Relaxed structures: W6AlSi

In W6AlSi, every Al atom was replaced by Zn or Ge. Each began in the structure of W6AlSi, and the atoms and the lattice relaxed within its symmetry.

W6AlSi (Pm-3), relaxed in r2SCAN (our DFT code):
{"group": "Pm-3", "cell": {"a": 4.942}, "sites": [["Al", "1a", 0, 0, 0], ["Si", "1b", 0.5, 0.5, 0.5], ["W", "6f", 0, 0.5, 0.251]]}

W6AlSi (Pm-3), relaxed in PBEsol (our DFT code):
{"group": "Pm-3", "cell": {"a": 4.926}, "sites": [["Al", "1a", 0, 0, 0], ["Si", "1b", 0.5, 0.5, 0.5], ["W", "6f", 0, 0.5, 0.251]]}

W6AlSi (Pm-3), relaxed in rev-vdW-DF2 (VASP):
{"group": "Pm-3", "cell": {"a": 4.939}, "sites": [["Al", "1a", 0, 0, 0], ["Si", "1b", 0.5, 0.5, 0.5], ["W", "6f", 0, 0.5, 0.251]]}

W6AlSi (Pm-3), relaxed in rMS-RPBEl (VASP):
{"group": "Pm-3", "cell": {"a": 4.943}, "sites": [["Al", "1a", 0, 0, 0], ["Si", "1b", 0.5, 0.5, 0.5], ["W", "6f", 0, 0.5, 0.2511]]}

W6AlSi (Pm-3), relaxed in r2SCAN+SOC (our DFT code):
{"group": "Pm-3", "cell": {"a": 4.943}, "sites": [["Al", "1a", 0, 0, 0], ["Si", "1b", 0.5, 0.5, 0.5], ["W", "6f", 0, 0.5, 0.251]]}

W6AlSi (Pm-3), relaxed in HSE06 (our DFT code):
{"group": "Pm-3", "cell": {"a": 4.931}, "sites": [["Al", "1a", 0, 0, 0], ["Si", "1b", 0.5, 0.5, 0.5], ["W", "6f", 0, 0.5, 0.2509]]}

W6AlSi (Pm-3), relaxed in LDA (SIESTA):
{"group": "Pm-3", "cell": {"a": 4.903}, "sites": [["Al", "1a", 0, 0, 0], ["Si", "1b", 0.5, 0.5, 0.5], ["W", "6f", 0, 0.5, 0.2509]]}

W6ZnSi (Pm-3), relaxed in PBEsol (our DFT code):
{"group": "Pm-3", "cell": {"a": 4.914}, "sites": [["Si", "1b", 0.5, 0.5, 0.5], ["W", "6f", 0, 0.5, 0.2508], ["Zn", "1a", 0, 0, 0]]}

W6ZnSi (Pm-3), relaxed in HSE06 (our DFT code):
{"group": "Pm-3", "cell": {"a": 4.924}, "sites": [["Si", "1b", 0.5, 0.5, 0.5], ["W", "6f", 0, 0.5, 0.2508], ["Zn", "1a", 0, 0, 0]]}

W6GeSi (Pm-3), relaxed in r2SCAN (our DFT code):
{"group": "Pm-3", "cell": {"a": 4.938}, "sites": [["Ge", "1a", 0, 0, 0], ["Si", "1b", 0.5, 0.5, 0.5], ["W", "6f", 0, 0.5, 0.2514]]}

W6GeSi (Pm-3), relaxed in PBEsol (our DFT code):
{"group": "Pm-3", "cell": {"a": 4.923}, "sites": [["Ge", "1a", 0, 0, 0], ["Si", "1b", 0.5, 0.5, 0.5], ["W", "6f", 0, 0.5, 0.2512]]}

W6GeSi (Pm-3), relaxed in rev-vdW-DF2 (VASP):
{"group": "Pm-3", "cell": {"a": 4.941}, "sites": [["Ge", "1a", 0, 0, 0], ["Si", "1b", 0.5, 0.5, 0.5], ["W", "6f", 0, 0.5, 0.2517]]}

W6GeSi (Pm-3), relaxed in rMS-RPBEl (VASP):
{"group": "Pm-3", "cell": {"a": 4.937}, "sites": [["Ge", "1a", 0, 0, 0], ["Si", "1b", 0.5, 0.5, 0.5], ["W", "6f", 0, 0.5, 0.2512]]}

W6GeSi (Pm-3), relaxed in r2SCAN+SOC (our DFT code):
{"group": "Pm-3", "cell": {"a": 4.938}, "sites": [["Ge", "1a", 0, 0, 0], ["Si", "1b", 0.5, 0.5, 0.5], ["W", "6f", 0, 0.5, 0.2513]]}

W6GeSi (Pm-3), relaxed in HSE06 (our DFT code):
{"group": "Pm-3", "cell": {"a": 4.927}, "sites": [["Ge", "1a", 0, 0, 0], ["Si", "1b", 0.5, 0.5, 0.5], ["W", "6f", 0, 0.5, 0.2512]]}

W6GeSi (Pm-3), relaxed in LDA (SIESTA):
{"group": "Pm-3", "cell": {"a": 4.903}, "sites": [["Ge", "1a", 0, 0, 0], ["Si", "1b", 0.5, 0.5, 0.5], ["W", "6f", 0, 0.5, 0.2513]]}
